Relaxed structures: Pbca HfO2(010) on R-3c NdAlO3(01-12)

1 cell of HfO2(010) on 1 of NdAlO3(01-12), with [100] along [01-1-1]; the film is strained by +4.8% and +2.0% in the plane and −2.8% along its normal. The learned potential PET-MAD placed the film on the substrate, for up to three pairs of terminations. DFT then relaxed up to 6 Å on each side of the interface, with the rest of the substrate held and the rest of the film rigid, and the same atoms of each slab alone.

The interface (10 Al, 16 Hf, 10 Nd and 62 O atoms), relaxed in r2SCAN+rVV10:
98
Lattice="5.2762 0 0 0 5.3164 0 0 0 53.76" pbc="T T F"
O 5.146 0.335 7.279
Nd 5.147 2.441 7.547
O 1.159 3.875 9.063
O 3.82 3.905 9.054
Al 5.14 5.244 9.075
O 1.202 1.379 9.34
O 3.838 1.403 9.346
Al 2.506 2.703 9.417
Nd 2.489 0.046 11.036
O 5.16 5.121 11.084
Nd 5.133 2.658 11.153
O 2.519 2.876 11.197
O 3.74 1.217 12.863
O 1.109 1.426 12.876
Al 5.155 0 13.04
Al 2.517 2.658 13.04
O 3.962 3.862 13.217
O 1.324 4.113 13.217
Nd 2.537 0 14.913
O 5.175 0.251 14.913
O 2.537 2.408 14.913
Nd 5.175 2.658 14.913
O 1.112 3.862 16.609
O 3.75 4.113 16.609
Al 5.196 0 16.785
Al 2.558 2.658 16.785
O 1.365 1.204 16.962
O 4.003 1.454 16.962
Nd 2.578 0 18.658
Nd 5.216 2.658 18.658
O 2.578 2.909 18.658
O 5.216 5.066 18.658
O 3.791 1.204 20.354
O 1.152 1.454 20.354
Al 2.602 2.659 20.507
Al 5.238 5.313 20.54
O 4.051 3.857 20.703
O 1.418 4.124 20.726
O 2.603 2.412 22.348
O 5.233 0.222 22.439
Nd 0.008 2.65 22.373
Nd 2.647 5.293 22.504
Al 2.626 2.616 24.112
O 1.291 3.947 24.136
O 3.926 3.972 24.163
Al 5.268 0.043 24.361
O 1.304 1.385 24.42
O 3.979 1.415 24.404
Nd 5.261 2.742 25.879
O 0.026 5.031 26.463
O 3.931 1.827 27.528
O 1.31 1.921 27.548
Hf 0.043 0.501 28.286
Hf 2.669 2.648 28.821
O 4.036 4.195 29.349
O 1.395 4.33 29.33
O 1.356 1.52 30.006
O 3.996 1.575 30.021
Hf 2.724 0.04 30.785
Hf 0.077 3.123 30.776
O 2.084 3.55 31.665
O 4.703 4.857 31.724
O 2.098 0.891 32.523
O 4.735 2.235 32.506
Hf 0.086 0.447 33.423
Hf 2.723 2.687 33.423
O 1.364 4.148 34.281
O 4.002 4.302 34.282
O 4.019 1.495 34.767
O 1.38 1.639 34.767
Hf 2.658 0.03 35.626
Hf 0.02 3.103 35.625
O 3.307 3.564 36.549
O 0.666 4.888 36.546
O 3.306 0.906 37.345
O 0.668 2.229 37.346
Hf 0.021 0.447 38.268
Hf 2.659 2.688 38.27
O 4.021 4.151 39.127
O 1.381 4.301 39.127
O 1.364 1.491 39.612
O 4.002 1.643 39.612
Hf 2.726 0.031 40.472
Hf 0.087 3.104 40.471
O 2.083 3.555 41.391
O 4.721 4.896 41.392
O 2.044 0.921 42.2
O 4.681 2.216 42.199
Hf 0.075 0.498 43.127
Hf 2.712 2.637 43.127
O 1.414 4.198 43.89
O 4.053 4.252 43.89
O 3.977 1.46 44.563
O 1.338 1.675 44.563
Hf 5.261 3.277 45.293
Hf 2.624 5.173 45.294
O 3.685 3.89 46.335
O 1.045 4.565 46.332

The strained slab of Pbca HfO2(010) alone (16 Hf and 32 O atoms), relaxed in r2SCAN+rVV10:
48
Lattice="5.2762 0 0 0 5.3164 0 0 0 32" pbc="T T F"
O 3.643 1.119 6.64
O 1.004 1.853 6.641
Hf 5.246 0.539 7.656
Hf 2.608 2.433 7.655
O 3.955 4.034 8.4
O 1.317 4.255 8.4
O 1.394 1.457 9.067
O 4.032 1.515 9.067
Hf 0.054 3.071 9.823
Hf 2.692 5.217 9.823
O 2.028 3.496 10.754
O 4.666 4.792 10.754
O 2.07 0.814 11.56
O 4.709 2.158 11.56
Hf 0.066 0.366 12.476
Hf 2.703 2.605 12.476
O 1.343 4.066 13.334
O 3.982 4.221 13.335
O 3.999 1.413 13.819
O 1.36 1.558 13.819
Hf 5.276 3.022 14.678
Hf 2.638 5.265 14.678
O 3.286 3.483 15.602
O 0.646 4.806 15.599
O 3.285 0.825 16.398
O 0.648 2.148 16.399
Hf 0.001 0.365 17.32
Hf 2.638 2.607 17.322
O 4 4.07 18.18
O 1.361 4.22 18.18
O 1.344 1.41 18.665
O 3.982 1.562 18.664
Hf 0.066 3.022 19.524
Hf 2.705 5.266 19.524
O 2.062 3.474 20.443
O 4.7 4.815 20.444
O 2.023 0.839 21.252
O 4.661 2.135 21.252
Hf 0.054 0.416 22.18
Hf 2.691 2.555 22.179
O 1.393 4.117 22.943
O 4.033 4.17 22.943
O 3.957 1.379 23.616
O 1.317 1.593 23.615
Hf 5.241 3.196 24.346
Hf 2.603 5.092 24.346
O 3.664 3.809 25.388
O 1.024 4.484 25.385
